Relaxed surfaces of Al3SbTe3 (Pmm2)

Miller indices refer to the conventional cell with roughly a = 4.2 Å, b = 8.4 Å, c = 6.0 Å. A slab's termination, or an adsorbate's site, needn't be the most stable one. Unless it was free, the lattice is the bulk crystal's, which may come from another functional.

A (120) slab (24 Al, 8 Sb and 24 Te atoms), relaxed in r2SCAN+rVV10:
56
Lattice="6.0978 0 0 0 23.9854 0 0 0 26.2727" pbc="T T F"
Te 2.089 22.371 8.196
Te 4.411 13.476 8.332
Te 1.498 16.452 8.327
Sb 4.678 19.387 8.294
Te 1.222 10.112 8.49
Al 5.674 21.784 8.463
Te 4.63 2.143 8.611
Sb 3.9 6.857 8.552
Te 1.76 4.905 8.791
Al 4.216 23.691 9.181
Al 3.003 11.677 9.375
Al 3.043 15.087 9.824
Al 0.167 18.008 9.861
Al 3.161 20.713 9.994
Al 2.617 8.626 10.105
Al 5.84 5.976 10.239
Al 3.018 3.124 10.348
Te 1.376 13.444 11.292
Te 4.248 10.364 11.363
Sb 4.573 16.603 11.418
Te 1.352 1.461 11.635
Te 4.461 22.54 11.623
Te 1.398 19.588 11.651
Sb 4.497 4.543 11.996
Te 1.039 7.56 11.952
Al 2.787 11.924 12.943
Al 6.065 15.054 12.899
Al 2.979 17.973 13.035
Al 2.979 0.029 13.237
Al 2.787 6.077 13.329
Al 6.065 2.947 13.373
Te 1.039 10.442 14.32
Sb 4.497 13.458 14.277
Te 1.352 16.54 14.637
Te 4.461 19.447 14.649
Te 1.398 22.398 14.622
Sb 4.573 1.398 14.855
Te 4.248 7.637 14.91
Te 1.376 4.557 14.981
Al 3.018 14.877 15.925
Al 5.84 12.025 16.034
Al 2.617 9.375 16.168
Al 3.161 21.274 16.279
Al 3.043 2.914 16.449
Al 0.167 23.979 16.412
Al 3.003 6.325 16.898
Al 4.216 18.295 17.092
Te 1.76 13.096 17.482
Sb 3.9 11.144 17.721
Te 4.63 15.858 17.662
Te 1.222 7.889 17.783
Al 5.674 20.202 17.81
Te 1.498 1.549 17.946
Te 4.411 4.525 17.941
Sb 4.678 22.6 17.979
Te 2.089 19.615 18.077

A (100) slab (24 Al, 8 Sb and 24 Te atoms), relaxed in r2SCAN+rVV10:
56
Lattice="6.0978 0 0 0 16.9775 0 0 0 31.223" pbc="T T F"
Te 1.387 10.48 6.994
Te 1.387 14.986 6.994
Al 0.393 12.733 7.539
Te 4.417 0.096 8.832
Te 4.417 8.393 8.832
Sb 4.695 4.244 9.056
Al 2.899 10.495 9.095
Sb 4.407 12.733 9.145
Al 2.899 14.971 9.095
Al 3.385 2.123 9.886
Al 3.385 6.366 9.886
Al 6.053 12.733 11.241
Te 1.323 10.461 11.289
Te 1.323 15.005 11.289
Al 6.011 4.244 11.357
Te 1.322 1.982 11.516
Te 1.322 6.507 11.516
Te 4.505 0.019 13.42
Te 4.505 8.47 13.42
Al 2.972 10.536 13.375
Sb 4.493 12.733 13.39
Al 2.972 14.93 13.375
Al 2.971 2.058 13.634
Sb 4.507 4.244 13.568
Al 2.971 6.43 13.634
Te 1.327 10.47 15.494
Al 6.067 12.733 15.515
Te 1.327 14.996 15.494
Te 1.327 1.981 15.729
Al 6.067 4.244 15.708
Te 1.327 6.508 15.729
Al 2.971 10.547 17.589
Al 2.971 14.919 17.589
Sb 4.507 12.733 17.655
Al 2.972 2.047 17.848
Sb 4.493 4.244 17.833
Al 2.972 6.441 17.848
Te 4.505 8.507 17.803
Te 4.505 16.959 17.803
Te 1.322 10.471 19.707
Te 1.322 14.995 19.707
Te 1.323 1.972 19.934
Te 1.323 6.517 19.934
Al 6.011 12.733 19.866
Al 6.053 4.244 19.982
Al 3.385 10.612 21.337
Al 3.385 14.855 21.337
Al 2.899 2.006 22.128
Sb 4.407 4.244 22.078
Al 2.899 6.483 22.128
Sb 4.695 12.733 22.167
Te 4.417 8.585 22.391
Te 4.417 16.882 22.391
Al 0.393 4.244 23.684
Te 1.387 1.991 24.229
Te 1.387 6.497 24.229

A (120) slab (24 Al, 8 Sb and 24 Te atoms), relaxed in r2SCAN+rVV10:
56
Lattice="6.0978 0 0 0 23.9854 0 0 0 26.3894" pbc="T T F"
Te 4.382 4.716 8.339
Te 4.347 17.391 8.34
Te 1.432 7.712 8.404
Sb 4.533 10.73 8.425
Te 1.454 1.151 8.502
Al 3.73 19.933 8.509
Sb 4.715 22.352 8.51
Te 1.809 13.881 8.752
Te 1.256 19.349 8.974
Al 3.224 2.738 9.349
Al 5.773 12.777 9.407
Al 2.905 6.209 9.865
Al 6.094 9.175 9.967
Al 2.901 23.612 10.036
Al 2.943 11.942 10.152
Al 2.919 17.898 10.427
Al 5.971 21.045 10.42
Te 1.331 4.455 11.314
Te 4.425 1.463 11.373
Sb 4.526 7.606 11.483
Te 1.348 10.604 11.818
Te 4.541 13.343 11.765
Te 1.299 16.296 11.75
Sb 4.475 19.457 11.991
Te 1.365 22.544 11.978
Al 2.902 3.016 12.908
Al 6.085 6.078 12.953
Al 3.046 9.027 13.128
Al 3.046 14.959 13.261
Al 6.085 17.907 13.437
Al 2.902 20.97 13.482
Te 1.365 1.441 14.411
Sb 4.475 4.529 14.399
Te 1.299 7.69 14.639
Te 4.541 10.642 14.625
Te 1.348 13.381 14.571
Sb 4.526 16.38 14.907
Te 4.425 22.522 15.016
Te 1.331 19.53 15.076
Al 5.971 2.94 15.969
Al 2.919 6.087 15.963
Al 2.943 12.044 16.237
Al 2.901 0.374 16.353
Al 6.094 14.81 16.422
Al 2.905 17.777 16.524
Al 5.773 11.208 16.982
Al 3.224 21.247 17.041
Te 1.256 4.636 17.415
Te 1.809 10.105 17.638
Sb 4.715 1.633 17.879
Al 3.73 4.052 17.88
Te 1.454 22.834 17.888
Te 4.347 6.594 18.049
Sb 4.533 13.256 17.964
Te 1.432 16.274 17.985
Te 4.382 19.269 18.051

A (001) slab (18 Al, 6 Sb and 18 Te atoms), relaxed in r2SCAN+rVV10 with the first 24 atoms held:
42
Lattice="8.4715 0 0 0 8.4888 0 0 0 32.5733" pbc="T T F"
Te 2.118 0 11.687
Te 6.354 0 11.687
Sb 2.118 4.244 11.654
Sb 6.354 4.244 11.654
Al 0 4.244 13.238
Al 4.236 4.244 13.238
Te 0 1.988 14.601
Te 4.236 1.988 14.601
Te 0 6.501 14.601
Te 4.236 6.501 14.601
Al 2.118 2.04 16.248
Al 6.354 2.04 16.248
Al 2.118 6.449 16.248
Al 6.354 6.449 16.248
Te 2.118 0 17.785
Te 6.354 0 17.785
Sb 2.118 4.244 17.752
Sb 6.354 4.244 17.752
Al 0 4.244 19.336
Al 4.236 4.244 19.336
Te 0 1.988 20.699
Te 4.236 1.988 20.699
Te 0 6.501 20.699
Te 4.236 6.501 20.699
Te 4.236 2.198 8.386
Te 4.236 6.291 8.386
Te 0 2.06 8.503
Te 0 6.429 8.503
Al 0 4.244 9.822
Al 2.291 1.916 10.046
Al 6.18 1.916 10.046
Al 2.291 6.573 10.046
Al 6.18 6.573 10.046
Al 2.012 2.136 22.413
Al 6.459 2.136 22.413
Al 2.012 6.353 22.413
Al 6.459 6.353 22.413
Al 4.236 4.244 22.923
Te 2.141 0 23.86
Te 6.331 0 23.86
Sb 1.939 4.244 24.038
Sb 6.533 4.244 24.038

A (001) slab (18 Al, 6 Sb and 18 Te atoms), relaxed in r2SCAN+rVV10 with the first 24 atoms held:
42
Lattice="8.4715 0 0 0 8.4888 0 0 0 32.5733" pbc="T T F"
Te 2.118 0 11.687
Te 6.354 0 11.687
Sb 2.118 4.244 11.654
Sb 6.354 4.244 11.654
Al 0 4.244 13.238
Al 4.236 4.244 13.238
Te 0 1.988 14.601
Te 4.236 1.988 14.601
Te 0 6.501 14.601
Te 4.236 6.501 14.601
Al 2.118 2.04 16.248
Al 6.354 2.04 16.248
Al 2.118 6.449 16.248
Al 6.354 6.449 16.248
Te 2.118 0 17.785
Te 6.354 0 17.785
Sb 2.118 4.244 17.752
Sb 6.354 4.244 17.752
Al 0 4.244 19.336
Al 4.236 4.244 19.336
Te 0 1.988 20.699
Te 4.236 1.988 20.699
Te 0 6.501 20.699
Te 4.236 6.501 20.699
Te 4.236 2.194 8.376
Te 4.236 6.295 8.376
Te 0 2.06 8.491
Te 0 6.429 8.491
Al 0 4.244 9.812
Al 2.295 1.911 10.039
Al 6.177 1.911 10.039
Al 2.295 6.577 10.039
Al 6.177 6.577 10.039
Al 2.028 2.128 22.406
Al 6.443 2.128 22.406
Al 2.028 6.36 22.406
Al 6.443 6.36 22.406
Al 4.236 4.244 23.108
Te 2.137 0 23.866
Te 6.335 0 23.866
Sb 1.864 4.244 24.04
Sb 6.608 4.244 24.04

A (010) slab (12 Al, 4 Sb and 12 Te atoms), relaxed in r2SCAN+rVV10:
28
Lattice="6.0978 0 0 0 8.4715 0 0 0 31.2575" pbc="T T F"
Te 4.747 2.118 7.193
Te 1.335 0.027 8.994
Al 3.179 2.118 9.044
Te 1.335 4.208 8.994
Al 2.633 6.354 9.738
Al 0.016 0.075 11.3
Al 0.016 4.161 11.3
Sb 4.455 2.118 11.39
Sb 4.63 6.354 11.411
Te 1.368 0.004 13.585
Al 3.032 2.118 13.624
Te 1.368 4.232 13.585
Al 3.014 6.354 13.57
Te 4.563 6.354 15.592
Te 4.563 2.118 15.665
Al 3.032 6.354 17.634
Al 3.014 2.118 17.688
Te 1.368 4.24 17.673
Te 1.368 8.468 17.673
Sb 4.63 2.118 19.846
Sb 4.455 6.354 19.867
Al 0.016 4.311 19.958
Al 0.016 8.396 19.958
Al 2.633 2.118 21.519
Al 3.179 6.354 22.213
Te 1.335 4.263 22.263
Te 1.335 8.444 22.263
Te 4.747 6.354 24.065

A (100) slab (36 Al, 12 Sb and 36 Te atoms), relaxed in r2SCAN+rVV10 with the first 22 atoms held:
84
Lattice="6.0978 0 0 0 16.9775 0 0 0 39.6945" pbc="T T F"
Te 4.551 0 17.729
Al 3.014 2.04 17.729
Sb 4.518 4.244 17.729
Al 3.014 6.449 17.729
Te 4.551 8.489 17.729
Al 3.014 10.528 17.729
Sb 4.518 12.733 17.729
Al 3.014 14.938 17.729
Te 1.367 1.988 19.847
Al 0.004 4.244 19.847
Te 1.367 6.501 19.847
Te 1.367 10.477 19.847
Al 0.004 12.733 19.847
Te 1.367 14.99 19.847
Te 4.551 0 21.965
Al 3.014 2.04 21.965
Sb 4.518 4.244 21.965
Al 3.014 6.449 21.965
Te 4.551 8.489 21.965
Al 3.014 10.528 21.965
Sb 4.518 12.733 21.965
Al 3.014 14.938 21.965
Te 1.413 10.486 7.072
Te 1.413 14.981 7.072
Al 0.411 12.733 7.623
Te 4.456 0.076 8.857
Te 4.456 8.413 8.857
Sb 4.707 4.244 8.978
Al 2.926 10.501 9.173
Sb 4.434 12.733 9.236
Al 2.926 14.966 9.173
Al 3.402 2.129 9.829
Al 3.402 6.36 9.829
Al 6.031 4.244 11.278
Al 6.079 12.733 11.329
Te 1.358 10.468 11.375
Te 1.358 14.998 11.375
Te 1.335 1.98 11.451
Te 1.335 6.509 11.451
Te 4.536 0.015 13.405
Te 4.536 8.474 13.405
Sb 4.522 4.244 13.483
Al 3.002 10.538 13.47
Sb 4.527 12.733 13.482
Al 3.002 14.928 13.47
Al 2.997 2.05 13.563
Al 2.997 6.439 13.563
Te 1.34 1.977 15.647
Al 6.094 4.244 15.61
Te 1.34 6.512 15.647
Te 1.373 10.475 15.61
Al 0.006 12.733 15.604
Te 1.373 14.991 15.61
Te 1.34 10.466 24.047
Te 1.34 15.001 24.047
Te 1.373 1.986 24.084
Al 0.006 4.244 24.09
Te 1.373 6.502 24.084
Al 6.094 12.733 24.085
Al 2.997 10.538 26.131
Al 2.997 14.928 26.131
Al 3.002 2.049 26.224
Sb 4.527 4.244 26.213
Al 3.002 6.439 26.224
Sb 4.522 12.733 26.212
Te 4.536 8.504 26.289
Te 4.536 16.963 26.289
Te 1.335 10.469 28.244
Te 1.335 14.998 28.244
Te 1.358 1.979 28.319
Te 1.358 6.51 28.319
Al 6.079 4.244 28.365
Al 6.031 12.733 28.417
Al 3.402 10.618 29.866
Al 3.402 14.849 29.866
Al 2.926 2.012 30.522
Sb 4.434 4.244 30.459
Al 2.926 6.477 30.522
Sb 4.707 12.733 30.717
Te 4.456 8.565 30.837
Te 4.456 16.901 30.837
Al 0.411 4.244 32.071
Te 1.413 1.997 32.623
Te 1.413 6.492 32.623

A (120) slab (36 Al, 12 Sb and 36 Te atoms), relaxed in r2SCAN+rVV10 with the first 34 atoms held:
84
Lattice="6.0978 0 0 0 23.9854 0 0 0 32.269" pbc="T T F"
Al 0.004 3.004 13.136
Al 3.014 11.94 13.078
Al 0.004 14.997 13.136
Al 3.014 23.933 13.078
Al 3.014 6.061 13.195
Al 3.014 18.054 13.195
Te 1.367 10.408 14.541
Te 1.367 22.401 14.541
Sb 4.518 1.508 14.635
Te 4.551 7.505 14.635
Sb 4.518 13.501 14.635
Te 4.551 19.497 14.635
Te 1.367 4.601 14.73
Te 1.367 16.594 14.73
Al 0.004 0.012 16.135
Al 3.014 8.948 16.076
Al 0.004 12.005 16.135
Al 3.014 20.941 16.076
Al 3.014 3.069 16.193
Al 3.014 15.062 16.193
Te 1.367 7.416 17.539
Te 1.367 19.408 17.539
Te 4.551 4.513 17.634
Sb 4.518 10.509 17.634
Te 4.551 16.505 17.634
Sb 4.518 22.502 17.634
Te 1.367 1.609 17.728
Te 1.367 13.602 17.728
Al 3.014 5.956 19.074
Al 0.004 9.013 19.133
Al 3.014 17.949 19.074
Al 0.004 21.006 19.133
Al 3.014 0.077 19.191
Al 3.014 12.069 19.191
Te 2.078 22.184 8.13
Te 4.569 1.998 8.379
Sb 4.682 19.208 8.361
Al 5.662 21.618 8.422
Sb 4.027 6.979 8.473
Te 1.383 10.225 8.532
Te 4.56 13.591 8.51
Te 1.522 16.372 8.494
Te 1.882 5.006 8.634
Al 4.195 23.56 9.041
Al 3.185 11.731 9.457
Al 3.072 15.07 10.031
Al 0.142 17.894 10.018
Al 3.138 20.574 9.982
Al 3.038 3.079 10.117
Al 5.983 6.063 10.121
Al 2.764 8.692 10.116
Te 4.416 10.403 11.436
Te 1.389 1.418 11.479
Te 1.433 13.383 11.526
Te 4.488 22.468 11.516
Sb 4.554 4.51 11.71
Sb 4.58 16.545 11.65
Te 1.398 19.553 11.708
Te 1.19 7.566 11.904
Te 1.19 4.451 20.365
Sb 4.554 7.507 20.559
Te 1.398 16.449 20.562
Sb 4.58 19.457 20.619
Te 1.433 22.619 20.743
Te 4.416 1.614 20.833
Te 1.389 10.599 20.79
Te 4.488 13.534 20.753
Al 5.983 5.955 22.148
Al 2.764 3.325 22.153
Al 3.038 8.938 22.152
Al 3.072 20.932 22.238
Al 3.138 15.428 22.287
Al 0.142 18.108 22.251
Al 3.185 0.286 22.812
Al 4.195 12.442 23.228
Te 1.882 7.011 23.635
Te 1.383 1.793 23.737
Sb 4.027 5.038 23.796
Al 5.662 14.384 23.847
Te 1.522 19.63 23.775
Te 4.56 22.412 23.76
Te 4.569 10.019 23.89
Sb 4.682 16.795 23.909
Te 2.078 13.819 24.139

A (120) slab (36 Al, 12 Sb and 36 Te atoms), relaxed in r2SCAN+rVV10 with the first 34 atoms held:
84
Lattice="6.0978 0 0 0 23.9854 0 0 0 32.3857" pbc="T T F"
Al 3.014 2.94 13.136
Al 3.014 14.932 13.136
Al 0.004 5.996 13.195
Al 0.004 17.989 13.195
Al 3.014 9.053 13.253
Al 3.014 21.046 13.253
Te 1.367 1.407 14.599
Te 1.367 13.4 14.599
Sb 4.518 4.5 14.694
Te 4.551 10.497 14.694
Sb 4.518 16.493 14.694
Te 4.551 22.489 14.694
Te 1.367 7.593 14.789
Te 1.367 19.586 14.789
Al 3.014 11.94 16.135
Al 3.014 23.933 16.135
Al 0.004 3.004 16.193
Al 0.004 14.997 16.193
Al 3.014 6.061 16.251
Al 3.014 18.054 16.251
Te 1.367 10.408 17.597
Te 1.367 22.401 17.597
Sb 4.518 1.508 17.692
Te 4.551 7.505 17.692
Sb 4.518 13.501 17.692
Te 4.551 19.497 17.692
Te 1.367 4.601 17.787
Te 1.367 16.594 17.787
Al 3.014 8.948 19.133
Al 3.014 20.941 19.133
Al 0.004 0.012 19.191
Al 3.014 3.069 19.249
Al 0.004 12.005 19.191
Al 3.014 15.062 19.249
Te 4.355 17.426 8.138
Al 3.767 19.984 8.403
Sb 4.708 22.432 8.387
Te 1.49 1.262 8.517
Te 4.471 4.751 8.524
Sb 4.476 10.545 8.514
Te 1.452 7.615 8.577
Te 1.793 13.713 8.745
Te 1.273 19.405 8.803
Al 5.749 12.617 9.392
Al 3.254 2.79 9.476
Al 2.927 23.667 9.995
Al 2.942 6.164 10.073
Al 6.05 9.046 10.106
Al 2.911 11.814 10.217
Al 2.902 17.878 10.212
Al 6.003 21.11 10.251
Te 4.449 1.452 11.464
Te 1.403 4.386 11.576
Te 1.297 16.275 11.592
Sb 4.53 7.532 11.708
Sb 4.465 19.464 11.733
Te 4.531 13.275 11.781
Te 1.283 10.549 11.895
Te 1.355 22.585 11.87
Te 1.283 7.452 20.491
Te 1.355 19.402 20.516
Te 4.531 4.726 20.604
Sb 4.53 10.469 20.678
Sb 4.465 22.523 20.653
Te 1.297 1.726 20.794
Te 1.403 13.615 20.809
Te 4.449 16.549 20.921
Al 6.003 20.877 22.134
Al 2.902 0.124 22.173
Al 2.911 6.187 22.168
Al 6.05 8.955 22.28
Al 2.942 11.837 22.312
Al 2.927 18.32 22.391
Al 3.254 15.211 22.91
Al 5.749 5.385 22.994
Te 1.793 4.288 23.641
Te 1.273 22.582 23.582
Te 1.452 10.386 23.809
Sb 4.476 7.456 23.871
Te 4.471 13.25 23.862
Te 1.49 16.739 23.869
Sb 4.708 19.555 23.999
Al 3.767 22.003 23.983
Te 4.355 0.575 24.247
